Relaxed structures from a DFT study of Cr on S's site in free-standing monolayer 2H-MoS2

They can include metastable forms and reference structures, such as a clean host or a free molecule. Learned potentials proposed many of the starting structures, and made any amorphous part.

A slab (CrMo36S71, net moment 6 μB), relaxed in HSE06:
108
Lattice="18.902 0 0 -9.451 16.3696 0 0 0 19" pbc="T T F"
S -0.003 1.822 7.575
S 3.171 1.825 7.63
S 15.714 1.809 7.607
S 1.589 4.546 7.642
S -1.585 4.583 7.608
S -7.871 15.441 7.631
S 7.884 15.45 7.643
S 6.306 1.824 7.697
S 9.45 1.821 7.707
S 12.59 1.819 7.688
S 4.732 4.549 7.703
S 7.876 4.549 7.716
S 11.02 4.55 7.709
S 14.166 4.553 7.682
S -3.156 7.284 7.688
S 0.007 7.285 7.682
S 3.16 7.268 7.707
S 6.304 7.275 7.722
S 9.449 7.277 7.722
S 12.597 7.28 7.709
S -4.728 10.004 7.707
S -1.572 10.005 7.7
S 1.584 10.002 7.706
S 4.734 9.999 7.72
S 7.879 10.002 7.723
S 11.025 10.003 7.716
S -6.302 12.725 7.698
S -3.144 12.726 7.697
S 0.006 12.728 7.703
S 3.156 12.725 7.706
S 6.312 12.728 7.707
S 9.453 12.726 7.704
S 4.72 15.449 7.682
S -4.708 15.45 7.675
S -1.567 15.458 7.697
S 1.576 15.457 7.699
Mo 0.034 0.039 9.133
Mo 1.562 2.679 9.132
Mo 17.315 2.732 9.081
Mo 3.141 0.006 9.191
Mo 6.302 0 9.236
Mo 12.608 0.002 9.237
Mo 15.772 0.01 9.192
Mo 4.713 2.722 9.234
Mo 14.186 2.725 9.213
Mo -3.143 5.449 9.214
Mo 0.002 5.433 9.193
Mo 3.143 5.435 9.239
Mo 12.604 5.455 9.249
Mo -1.573 8.178 9.237
Mo 1.578 8.176 9.246
Mo -3.147 10.911 9.25
Mo -4.725 13.641 9.237
Mo -1.572 13.64 9.246
Mo 4.734 13.644 9.246
Mo -7.877 13.656 9.235
Mo 7.891 13.66 9.24
Mo 0.003 16.368 9.249
Mo 7.873 2.726 9.257
Mo 11.03 2.727 9.251
Mo 6.299 5.451 9.264
Mo 9.452 5.455 9.265
Mo -4.722 8.182 9.252
Mo 4.725 8.177 9.266
Mo 7.877 8.185 9.272
Mo 11.028 8.186 9.266
Mo -6.3 10.917 9.257
Mo 0.004 10.909 9.251
Mo 3.155 10.911 9.26
Mo 6.307 10.918 9.267
Mo 9.455 10.918 9.264
Mo 1.581 13.64 9.25
S 15.834 1.825 10.724
S -1.54 4.47 10.723
S 1.524 4.455 10.736
S 7.928 15.552 10.737
S 3.077 1.795 10.753
S 6.283 1.812 10.79
S 9.455 1.814 10.8
S 12.627 1.819 10.783
S 4.71 4.53 10.794
S 7.874 4.539 10.811
S 11.036 4.542 10.803
S 14.197 4.535 10.772
S -0.001 7.239 10.768
S -3.138 7.253 10.783
S 3.137 7.25 10.798
S 6.297 7.269 10.816
S 9.455 7.273 10.816
S 12.611 7.27 10.804
S -4.72 10.003 10.8
S -1.572 9.992 10.793
S 1.575 9.993 10.799
S 4.727 10.003 10.811
S 7.88 10.01 10.816
S 11.032 10.009 10.811
S -3.152 12.735 10.791
S 0.003 12.73 10.796
S 3.159 12.738 10.799
S -6.303 12.752 10.791
S 6.316 12.757 10.798
S 9.458 12.755 10.795
S -7.892 15.538 10.752
S -4.743 15.471 10.763
S -1.578 15.46 10.791
S 1.587 15.463 10.793
S 4.756 15.479 10.768
Cr 0.129 1.736 11.425

A slab (CrMo36S71, charge +2, net moment 4 μB), relaxed in HSE06:
108
Lattice="18.902 0 0 -9.451 16.3696 0 0 0 19" pbc="T T F"
S -0.001 1.818 7.567
S 3.152 1.838 7.619
S 15.751 1.835 7.615
S -1.592 4.542 7.618
S 1.593 4.538 7.619
S -7.888 15.447 7.617
S 7.89 15.45 7.614
S 6.301 1.828 7.678
S 9.45 1.825 7.687
S 12.604 1.832 7.676
S 4.729 4.548 7.678
S 11.028 4.549 7.692
S 14.17 4.549 7.679
S 7.878 4.553 7.693
S -3.156 7.266 7.677
S -0.002 7.275 7.659
S 3.158 7.27 7.678
S 6.308 7.273 7.693
S 9.449 7.273 7.698
S 12.598 7.277 7.693
S -4.734 9.997 7.687
S -1.579 10.003 7.676
S 1.583 9.999 7.674
S 4.73 9.998 7.687
S 7.879 10.003 7.691
S 11.027 9.999 7.693
S -6.31 12.73 7.676
S -3.152 12.727 7.676
S -0.002 12.73 7.675
S 3.155 12.732 7.674
S 6.314 12.727 7.676
S 9.45 12.724 7.679
S -4.726 15.457 7.658
S -1.575 15.468 7.674
S 1.578 15.463 7.674
S 4.723 15.458 7.659
Mo 0.001 0.038 9.121
Mo -1.54 2.709 9.121
Mo 1.537 2.705 9.127
Mo 3.122 0.02 9.174
Mo 6.287 0.002 9.217
Mo 9.457 -0.002 9.226
Mo 12.61 0.011 9.216
Mo 15.781 0.016 9.173
Mo 4.71 2.727 9.217
Mo 7.871 2.736 9.236
Mo 11.028 2.727 9.236
Mo 14.201 2.727 9.216
Mo 0.004 5.421 9.175
Mo 3.143 5.443 9.218
Mo 15.756 5.437 9.218
Mo 6.292 5.451 9.24
Mo 9.457 5.452 9.245
Mo 12.605 5.459 9.239
Mo -4.718 8.176 9.237
Mo -1.575 8.178 9.218
Mo 1.57 8.171 9.217
Mo 4.73 8.176 9.236
Mo 7.876 8.191 9.245
Mo 11.022 8.181 9.245
Mo -6.304 10.923 9.236
Mo -3.159 10.907 9.227
Mo 0.007 10.905 9.221
Mo 3.153 10.918 9.226
Mo 6.301 10.914 9.235
Mo 9.455 10.914 9.239
Mo -4.731 13.643 9.217
Mo 1.574 13.64 9.221
Mo 4.74 13.642 9.216
Mo -1.578 13.651 9.221
Mo 7.887 13.662 9.216
Mo 11.012 13.654 9.217
S 3.063 1.812 10.727
S 15.842 1.81 10.726
S -1.524 4.475 10.725
S 1.527 4.474 10.727
S -0.002 7.238 10.746
S -7.912 15.54 10.725
S -4.758 15.476 10.746
S 4.756 15.477 10.743
S 7.914 15.542 10.726
S 6.282 1.815 10.771
S 9.45 1.814 10.78
S 12.624 1.819 10.771
S 4.709 4.537 10.776
S 7.872 4.546 10.789
S 11.034 4.541 10.79
S 14.189 4.536 10.775
S -3.135 7.255 10.773
S 3.138 7.26 10.771
S 6.298 7.272 10.789
S 9.449 7.273 10.794
S 12.607 7.275 10.79
S -4.726 10.003 10.781
S -1.573 9.997 10.768
S 1.577 9.993 10.769
S 4.722 10.004 10.78
S 7.875 10.012 10.79
S 11.03 10.008 10.789
S -3.154 12.737 10.768
S -0.002 12.73 10.767
S 3.158 12.741 10.768
S 9.449 12.747 10.774
S -6.31 12.754 10.773
S 6.313 12.751 10.771
S -1.583 15.466 10.768
S 1.588 15.461 10.768
Cr -0.002 1.813 11.433

A slab (CrMo36S71, charge -1, net moment 3 μB), relaxed in r2SCAN+rVV10:
108
Lattice="19.0338 0 0 -9.5169 16.4837 0 0 0 19" pbc="T T F"
S 0 1.831 7.747
S 3.217 1.812 7.788
S 15.821 1.814 7.79
S -1.591 4.624 7.79
S 1.591 4.626 7.789
S -7.892 15.54 7.789
S 7.893 15.539 7.787
S 6.357 1.831 7.877
S 9.517 1.832 7.896
S 12.678 1.831 7.876
S 4.765 4.582 7.87
S 7.934 4.579 7.898
S 11.101 4.579 7.897
S 14.27 4.582 7.87
S -3.178 7.336 7.877
S 3.179 7.336 7.877
S 6.346 7.328 7.898
S 9.517 7.326 7.904
S 12.688 7.328 7.898
S 0 7.356 7.857
S -4.758 10.073 7.896
S -1.587 10.082 7.887
S 1.588 10.082 7.887
S 4.759 10.073 7.896
S 7.93 10.071 7.897
S 11.105 10.071 7.898
S -6.338 12.81 7.877
S -3.165 12.815 7.887
S 0 12.82 7.891
S 3.166 12.815 7.886
S 6.339 12.81 7.876
S 9.518 12.813 7.87
S -4.731 15.552 7.856
S -1.577 15.564 7.887
S 1.578 15.564 7.887
S 4.733 15.552 7.856
Mo -1.588 2.75 9.278
Mo 1.593 2.749 9.273
Mo 9.516 16.477 9.273
Mo 3.173 0.001 9.37
Mo 15.863 0 9.37
Mo 4.746 2.74 9.407
Mo 7.928 2.744 9.449
Mo 11.108 2.744 9.448
Mo 14.289 2.74 9.407
Mo -3.159 5.487 9.407
Mo -0.001 5.493 9.371
Mo 3.16 5.486 9.407
Mo 6.339 5.491 9.445
Mo 12.695 5.491 9.445
Mo -4.754 8.24 9.449
Mo -1.585 8.244 9.43
Mo 1.585 8.243 9.43
Mo 4.754 8.24 9.449
Mo -6.344 10.993 9.449
Mo -3.17 10.99 9.448
Mo 0 10.99 9.446
Mo 3.171 10.99 9.448
Mo 6.345 10.993 9.448
Mo 9.517 10.996 9.445
Mo -4.756 13.736 9.43
Mo -1.585 13.736 9.446
Mo 1.586 13.736 9.446
Mo 4.757 13.736 9.43
Mo -7.931 13.751 9.407
Mo 7.931 13.751 9.406
Mo -3.17 16.482 9.43
Mo 0.001 16.481 9.448
Mo 3.172 16.482 9.43
Mo 9.517 5.492 9.457
Mo 7.93 8.242 9.457
Mo 11.105 8.242 9.457
S 3.073 1.827 10.917
S 15.962 1.826 10.917
S -1.533 4.496 10.918
S 1.532 4.493 10.915
S -7.977 15.658 10.916
S 7.977 15.656 10.916
S 6.316 1.829 10.986
S 9.518 1.829 11.004
S 12.719 1.829 10.985
S 4.731 4.562 10.974
S 7.922 4.574 11.006
S 11.113 4.574 11.006
S 14.304 4.562 10.974
S -3.156 7.302 10.986
S 0 7.298 10.964
S 3.156 7.302 10.985
S 6.336 7.32 11.006
S 9.517 7.326 11.012
S 12.698 7.32 11.006
S -4.756 10.074 11.005
S -1.584 10.066 10.999
S 1.585 10.066 10.998
S 4.757 10.074 11.004
S 7.932 10.084 11.006
S 11.103 10.083 11.006
S -6.357 12.847 10.986
S -3.177 12.826 10.999
S 0.001 12.82 11.002
S 3.179 12.826 10.998
S 6.357 12.846 10.985
S 9.517 12.853 10.974
S -4.782 15.582 10.963
S -1.593 15.57 10.999
S 1.594 15.57 10.998
S 4.783 15.581 10.963
Cr 0.013 1.825 11.253

A slab (CrMo36S71, charge -1, net moment 5 μB), relaxed in r2SCAN+rVV10:
108
Lattice="19.0338 0 0 -9.5169 16.4837 0 0 0 19" pbc="T T F"
S 0 1.832 7.68
S 3.212 1.818 7.72
S 15.839 1.824 7.731
S -1.591 4.6 7.732
S 1.593 4.636 7.712
S -7.901 15.541 7.722
S 7.885 15.534 7.712
S 6.357 1.831 7.801
S 9.519 1.833 7.821
S 12.684 1.833 7.805
S 4.768 4.582 7.796
S 7.935 4.579 7.822
S 11.104 4.578 7.824
S 14.275 4.579 7.803
S -3.176 7.329 7.806
S 3.18 7.34 7.799
S 6.348 7.328 7.82
S 9.519 7.325 7.829
S 12.69 7.325 7.824
S -0.002 7.354 7.784
S -4.759 10.071 7.822
S -1.59 10.081 7.812
S 1.585 10.083 7.808
S 4.758 10.073 7.817
S 7.931 10.069 7.82
S 11.105 10.069 7.823
S -6.339 12.81 7.802
S -3.169 12.817 7.812
S -0.003 12.821 7.814
S 3.163 12.815 7.808
S 6.337 12.807 7.799
S 9.519 12.811 7.797
S -4.741 15.557 7.786
S -1.582 15.566 7.812
S 1.577 15.566 7.811
S 4.733 15.555 7.782
Mo -1.57 2.735 9.226
Mo 1.592 2.776 9.196
Mo 9.493 16.466 9.197
Mo 3.158 0.008 9.303
Mo 4.751 2.739 9.331
Mo 14.294 2.738 9.34
Mo -3.155 5.482 9.341
Mo 0.009 5.493 9.303
Mo 3.161 5.493 9.333
Mo -7.928 13.748 9.332
Mo 7.927 13.747 9.333
Mo 6.349 16.476 9.302
Mo 6.343 0.001 9.356
Mo 7.927 2.745 9.373
Mo 11.109 2.744 9.374
Mo 6.341 5.493 9.368
Mo 9.519 5.492 9.382
Mo 12.698 5.489 9.373
Mo -4.753 8.237 9.375
Mo -1.585 8.242 9.356
Mo 1.585 8.246 9.353
Mo 4.756 8.241 9.37
Mo 7.931 8.242 9.38
Mo 11.105 8.241 9.382
Mo -6.344 10.993 9.374
Mo -3.172 10.991 9.373
Mo -0.001 10.99 9.368
Mo 3.169 10.99 9.369
Mo 6.344 10.991 9.37
Mo 9.516 10.993 9.368
Mo -4.761 13.737 9.357
Mo -1.587 13.737 9.369
Mo 1.584 13.736 9.368
Mo 4.753 13.735 9.352
Mo -0.002 16.482 9.372
Mo 3.172 16.481 9.355
S 1.541 4.513 10.847
S 7.964 15.64 10.847
S 3.058 1.834 10.859
S 6.317 1.83 10.913
S 9.518 1.829 10.928
S 12.717 1.827 10.913
S 15.957 1.818 10.851
S -1.528 4.499 10.851
S 4.734 4.564 10.896
S 7.922 4.575 10.93
S 11.113 4.573 10.932
S 14.306 4.561 10.906
S -3.154 7.302 10.914
S 0.003 7.303 10.889
S 3.158 7.309 10.908
S 6.337 7.321 10.929
S 9.517 7.325 10.937
S 12.698 7.319 10.932
S -4.756 10.073 10.929
S -1.585 10.067 10.922
S 1.584 10.068 10.92
S 4.756 10.075 10.925
S 7.931 10.082 10.929
S 11.101 10.082 10.93
S -6.358 12.845 10.913
S -3.18 12.827 10.923
S -0.001 12.821 10.925
S 3.176 12.825 10.92
S 6.351 12.842 10.908
S 9.517 12.85 10.897
S -4.787 15.584 10.888
S -1.596 15.571 10.922
S 1.592 15.569 10.921
S 4.779 15.577 10.888
S -7.99 15.667 10.859
Cr 0.365 1.625 11.32

A slab (CrMo36S71, charge -1, net moment 3 μB), relaxed in HSE06:
108
Lattice="18.902 0 0 -9.451 16.3696 0 0 0 19" pbc="T T F"
S 0 1.819 7.72
S 3.193 1.801 7.756
S 6.313 1.819 7.837
S 12.59 1.818 7.836
S 15.71 1.801 7.755
S -1.581 4.592 7.755
S 1.582 4.593 7.755
S 4.732 4.551 7.833
S 14.17 4.551 7.831
S -3.156 7.286 7.836
S 0 7.303 7.819
S 3.157 7.286 7.837
S -1.576 10.012 7.846
S 1.577 10.012 7.846
S -6.294 12.721 7.837
S -3.143 12.727 7.846
S 3.144 12.726 7.846
S 6.295 12.721 7.837
S 9.452 12.724 7.832
S -7.839 15.432 7.756
S -4.701 15.446 7.82
S 4.702 15.446 7.819
S 7.84 15.432 7.755
S -1.567 15.457 7.846
S 1.567 15.457 7.846
S 9.451 1.819 7.854
S 7.878 4.547 7.856
S 11.023 4.548 7.856
S 6.303 7.277 7.857
S 9.451 7.275 7.863
S 12.6 7.277 7.856
S -4.726 10.003 7.854
S 4.726 10.003 7.855
S 7.875 10.001 7.856
S 11.027 10.001 7.856
S 0 12.732 7.85
Mo 1.584 2.733 9.236
Mo 17.318 2.733 9.236
Mo 9.451 16.359 9.236
Mo 3.151 0 9.329
Mo 15.752 0 9.328
Mo 0 5.456 9.328
Mo 4.716 2.722 9.362
Mo 7.873 2.726 9.399
Mo 11.029 2.726 9.398
Mo 14.186 2.722 9.36
Mo -3.14 5.451 9.36
Mo 3.14 5.451 9.362
Mo 6.297 5.454 9.397
Mo 9.451 5.455 9.407
Mo 12.606 5.454 9.395
Mo -4.722 8.183 9.399
Mo -1.575 8.187 9.382
Mo 1.575 8.187 9.382
Mo 4.722 8.183 9.4
Mo 7.875 8.185 9.407
Mo 11.028 8.185 9.407
Mo -6.3 10.916 9.399
Mo -3.148 10.914 9.399
Mo 0 10.914 9.397
Mo 3.149 10.914 9.399
Mo 6.3 10.916 9.399
Mo 9.451 10.918 9.396
Mo -4.723 13.64 9.383
Mo -1.574 13.641 9.397
Mo 1.575 13.641 9.396
Mo 4.723 13.64 9.382
Mo -7.875 13.653 9.362
Mo 7.875 13.653 9.361
Mo -3.148 16.368 9.383
Mo 0 16.368 9.398
Mo 3.149 16.368 9.381
S 3.064 1.815 10.868
S 6.276 1.817 10.93
S 9.452 1.817 10.946
S 12.627 1.816 10.928
S 15.839 1.815 10.866
S -1.529 4.474 10.866
S 1.528 4.473 10.867
S 4.701 4.533 10.919
S 7.868 4.543 10.949
S 11.035 4.543 10.948
S 14.201 4.533 10.917
S -3.136 7.254 10.929
S 0 7.251 10.909
S 3.136 7.255 10.93
S 6.293 7.27 10.949
S 12.609 7.27 10.948
S -4.723 10.004 10.947
S -1.573 9.997 10.941
S 1.574 9.997 10.941
S 4.724 10.005 10.947
S 7.877 10.013 10.949
S 11.026 10.013 10.948
S -3.155 12.736 10.942
S 0.001 12.732 10.945
S 3.156 12.737 10.941
S -6.311 12.754 10.93
S 6.311 12.754 10.929
S 9.451 12.76 10.919
S -7.915 15.537 10.867
S -4.746 15.472 10.91
S -1.581 15.462 10.942
S 1.582 15.462 10.941
S 4.747 15.472 10.908
S 7.916 15.537 10.866
S 9.451 7.275 10.954
Cr 0.001 1.819 11.28

A slab (CrMo36S71, charge -1, net moment 5 μB), relaxed in HSE06:
108
Lattice="18.902 0 0 -9.451 16.3696 0 0 0 19" pbc="T T F"
S 0 1.819 7.656
S 3.185 1.806 7.693
S 15.72 1.804 7.687
S -1.578 4.582 7.687
S 1.587 4.595 7.689
S 0.003 7.301 7.75
S -7.848 15.436 7.693
S -4.707 15.45 7.748
S 4.705 15.445 7.749
S 7.84 15.426 7.689
S 6.311 1.819 7.764
S 9.452 1.819 7.781
S 12.593 1.817 7.764
S 7.88 4.547 7.784
S 11.026 4.547 7.783
S 14.174 4.548 7.761
S 4.734 4.552 7.763
S -3.153 7.283 7.764
S 3.159 7.287 7.767
S 6.305 7.277 7.785
S 9.453 7.274 7.791
S 12.602 7.276 7.783
S -4.725 10.003 7.781
S -1.575 10.011 7.773
S 1.577 10.012 7.773
S 4.727 10.003 7.783
S 7.876 9.999 7.785
S 11.028 10 7.784
S -6.296 12.722 7.765
S -3.145 12.728 7.773
S 0 12.732 7.777
S 3.144 12.726 7.773
S 6.296 12.719 7.767
S 9.451 12.722 7.763
S -1.569 15.457 7.773
S 1.569 15.456 7.773
Mo -1.577 2.729 9.168
Mo 1.577 2.751 9.172
Mo 9.433 16.357 9.172
Mo 3.145 0.003 9.262
Mo 6.302 -0.001 9.31
Mo 4.719 2.723 9.29
Mo 7.874 2.725 9.327
Mo 11.032 2.725 9.326
Mo 14.19 2.719 9.29
Mo -3.135 5.449 9.29
Mo 0.011 5.455 9.262
Mo 3.143 5.454 9.295
Mo 6.299 5.455 9.325
Mo 9.454 5.454 9.335
Mo 12.609 5.452 9.323
Mo -4.72 8.182 9.326
Mo -1.573 8.186 9.31
Mo 1.576 8.189 9.311
Mo 4.725 8.184 9.329
Mo 7.877 8.184 9.336
Mo 11.03 8.184 9.335
Mo -6.299 10.916 9.327
Mo -3.148 10.914 9.325
Mo 0.001 10.914 9.323
Mo 3.149 10.914 9.327
Mo 6.301 10.914 9.329
Mo 9.452 10.915 9.325
Mo -4.724 13.641 9.31
Mo -1.575 13.641 9.323
Mo 1.575 13.64 9.323
Mo 4.722 13.638 9.311
Mo 7.874 13.649 9.295
Mo -7.875 13.65 9.291
Mo 0 16.367 9.325
Mo 3.15 16.367 9.31
Mo 6.308 16.361 9.262
S 3.06 1.818 10.805
S 15.839 1.811 10.796
S -1.525 4.475 10.796
S 1.533 4.485 10.806
S 4.706 4.533 10.848
S 14.205 4.531 10.846
S 0.002 7.253 10.838
S 9.453 12.756 10.849
S -7.92 15.539 10.805
S -4.747 15.472 10.836
S 4.746 15.469 10.838
S 7.908 15.527 10.806
S 6.277 1.816 10.858
S 9.453 1.816 10.873
S 12.628 1.816 10.857
S 7.871 4.542 10.876
S 11.037 4.541 10.875
S -3.134 7.254 10.857
S 3.138 7.26 10.86
S 6.296 7.27 10.878
S 9.454 7.274 10.883
S 12.612 7.268 10.875
S -4.722 10.004 10.873
S -1.573 9.997 10.868
S 1.573 9.998 10.869
S 4.724 10.004 10.876
S 7.878 10.011 10.878
S 11.028 10.011 10.876
S -3.155 12.737 10.867
S 0 12.732 10.871
S 3.154 12.736 10.869
S -6.31 12.754 10.858
S 6.308 12.751 10.86
S -1.582 15.462 10.867
S 1.582 15.462 10.868
Cr 0.26 1.67 11.344

A slab (CrMo36S71, charge -2, net moment 4 μB), relaxed in r2SCAN+rVV10:
108
Lattice="19.0338 0 0 -9.5169 16.4837 0 0 0 19" pbc="T T F"
S -0.002 1.829 7.757
S 3.218 1.815 7.801
S 15.814 1.814 7.8
S -1.589 4.626 7.804
S 1.59 4.624 7.805
S -7.886 15.539 7.8
S 7.885 15.537 7.798
S 6.357 1.832 7.898
S 9.516 1.832 7.919
S 12.675 1.831 7.897
S 4.765 4.581 7.893
S 7.935 4.58 7.921
S 11.099 4.58 7.921
S 14.267 4.58 7.892
S -3.18 7.334 7.898
S 3.18 7.334 7.899
S 6.347 7.329 7.922
S 9.517 7.327 7.93
S 12.687 7.328 7.922
S 0 7.357 7.876
S -4.76 10.071 7.92
S -1.588 10.081 7.91
S 1.587 10.082 7.91
S 4.758 10.071 7.92
S 7.931 10.073 7.922
S 11.102 10.073 7.923
S -6.338 12.81 7.897
S -3.166 12.815 7.91
S -0.001 12.818 7.915
S 3.165 12.814 7.909
S 6.336 12.809 7.897
S 9.516 12.815 7.89
S -4.729 15.551 7.874
S -1.576 15.564 7.91
S 1.575 15.564 7.909
S 4.728 15.55 7.872
Mo 1.593 2.745 9.285
Mo 17.437 2.746 9.283
Mo 9.514 16.47 9.278
Mo 3.176 0.009 9.384
Mo 15.859 0.006 9.382
Mo 4.743 2.733 9.423
Mo 14.289 2.733 9.423
Mo -3.157 5.482 9.425
Mo 0.002 5.494 9.386
Mo 3.154 5.483 9.425
Mo -1.585 8.24 9.45
Mo 1.584 8.24 9.45
Mo -4.758 13.738 9.449
Mo 4.756 13.737 9.448
Mo -7.931 13.753 9.423
Mo 7.928 13.753 9.422
Mo -3.173 16.482 9.448
Mo 3.172 16.482 9.448
Mo 9.517 0 9.469
Mo 7.926 2.745 9.47
Mo 11.107 2.744 9.47
Mo 6.34 5.491 9.465
Mo 9.517 5.493 9.48
Mo 12.695 5.49 9.465
Mo -4.755 8.237 9.47
Mo 4.754 8.237 9.47
Mo 7.93 8.245 9.48
Mo 11.104 8.244 9.48
Mo -6.345 10.996 9.47
Mo -3.171 10.991 9.47
Mo -0.001 10.987 9.467
Mo 3.171 10.991 9.469
Mo 6.343 10.995 9.469
Mo 9.516 11.003 9.466
Mo -1.587 13.734 9.467
Mo 1.585 13.734 9.466
S 3.067 1.828 10.932
S 15.967 1.826 10.932
S -1.53 4.489 10.927
S 1.53 4.488 10.929
S -7.978 15.667 10.926
S 7.976 15.666 10.928
S 6.314 1.828 11.004
S 9.516 1.829 11.023
S 12.719 1.828 11.003
S 4.727 4.557 10.988
S 7.921 4.575 11.026
S 11.113 4.574 11.026
S 14.306 4.556 10.988
S -3.155 7.298 11.003
S 0 7.294 10.98
S 3.155 7.299 11.004
S 6.335 7.32 11.026
S 9.517 7.327 11.034
S 12.699 7.318 11.026
S -4.758 10.072 11.023
S -1.585 10.063 11.017
S 1.584 10.064 11.017
S 4.756 10.072 11.023
S 7.933 10.088 11.025
S 11.1 10.088 11.025
S -3.18 12.827 11.017
S -0.001 12.818 11.021
S 3.18 12.827 11.016
S 6.357 12.85 11.002
S -6.359 12.85 11.002
S 9.515 12.861 10.989
S -4.785 15.583 10.979
S -1.594 15.571 11.016
S 1.594 15.571 11.016
S 4.784 15.582 10.978
Cr -0.009 1.798 11.243

A slab (CrMo36S71, charge -2, net moment 6 μB), relaxed in r2SCAN+rVV10:
108
Lattice="19.0338 0 0 -9.5169 16.4837 0 0 0 19" pbc="T T F"
S 0.001 1.828 7.689
S 3.234 1.807 7.719
S 15.803 1.809 7.722
S -1.593 4.617 7.736
S 1.593 4.621 7.733
S -7.91 15.553 7.747
S 7.908 15.551 7.745
S 6.364 1.831 7.817
S 9.518 1.832 7.837
S 12.672 1.831 7.818
S 4.769 4.584 7.816
S 7.938 4.582 7.842
S 11.098 4.582 7.842
S 14.266 4.584 7.818
S -3.181 7.334 7.823
S 0 7.346 7.804
S 3.181 7.336 7.821
S 6.349 7.332 7.846
S 12.685 7.332 7.847
S -4.762 10.073 7.846
S -1.588 10.077 7.835
S 1.587 10.077 7.834
S 4.762 10.073 7.845
S 7.934 10.078 7.85
S -6.343 12.817 7.827
S -3.167 12.813 7.834
S 0 12.815 7.836
S 3.167 12.813 7.833
S 6.343 12.817 7.826
S 9.517 12.822 7.825
S -4.731 15.549 7.798
S 4.731 15.55 7.798
S -1.575 15.561 7.829
S 1.576 15.561 7.828
S 9.518 7.331 7.854
S 11.101 10.078 7.85
Mo -0.004 0.018 9.237
Mo 1.625 2.732 9.198
Mo 17.414 2.728 9.204
Mo 3.183 0.014 9.314
Mo 15.852 0.013 9.315
Mo 4.752 2.732 9.346
Mo 14.284 2.732 9.347
Mo -3.156 5.486 9.349
Mo 0 5.478 9.316
Mo 3.156 5.488 9.346
Mo 9.517 -0.002 9.388
Mo 7.931 2.745 9.389
Mo 11.104 2.745 9.39
Mo 6.343 5.492 9.385
Mo 9.517 5.495 9.402
Mo 12.692 5.491 9.387
Mo -4.756 8.238 9.395
Mo -1.585 8.236 9.375
Mo 1.586 8.236 9.374
Mo 4.756 8.238 9.394
Mo 7.931 8.247 9.405
Mo 11.104 8.247 9.406
Mo -6.346 10.998 9.397
Mo -3.171 10.989 9.394
Mo 0 10.985 9.39
Mo 3.171 10.989 9.393
Mo 6.346 10.998 9.396
Mo 9.517 11.007 9.396
Mo -4.756 13.739 9.375
Mo -1.585 13.733 9.388
Mo 1.586 13.733 9.387
Mo 4.756 13.739 9.374
Mo -7.934 13.761 9.359
Mo 7.933 13.76 9.359
Mo -3.169 16.479 9.369
Mo 3.169 16.479 9.369
S 3.091 1.826 10.859
S 6.323 1.826 10.924
S 9.517 1.828 10.943
S 12.712 1.826 10.924
S 15.944 1.824 10.862
S -1.529 4.469 10.866
S 1.53 4.47 10.864
S 4.73 4.56 10.906
S 7.923 4.574 10.947
S 11.111 4.574 10.947
S 14.304 4.559 10.909
S -3.156 7.299 10.931
S 0 7.288 10.903
S 3.157 7.3 10.929
S 6.337 7.319 10.948
S 12.697 7.319 10.95
S -4.757 10.074 10.948
S -1.584 10.061 10.94
S 1.584 10.061 10.94
S 4.757 10.074 10.947
S -3.178 12.826 10.94
S 0 12.817 10.942
S 3.178 12.826 10.939
S -6.355 12.853 10.932
S 6.355 12.852 10.931
S 9.517 12.864 10.925
S -4.777 15.583 10.905
S -1.591 15.569 10.936
S 1.592 15.569 10.936
S 4.777 15.583 10.905
S -7.969 15.669 10.864
S 7.966 15.666 10.865
S 9.517 7.327 10.958
S 7.933 10.089 10.953
S 11.101 10.089 10.953
Cr 0.014 2.214 11.311
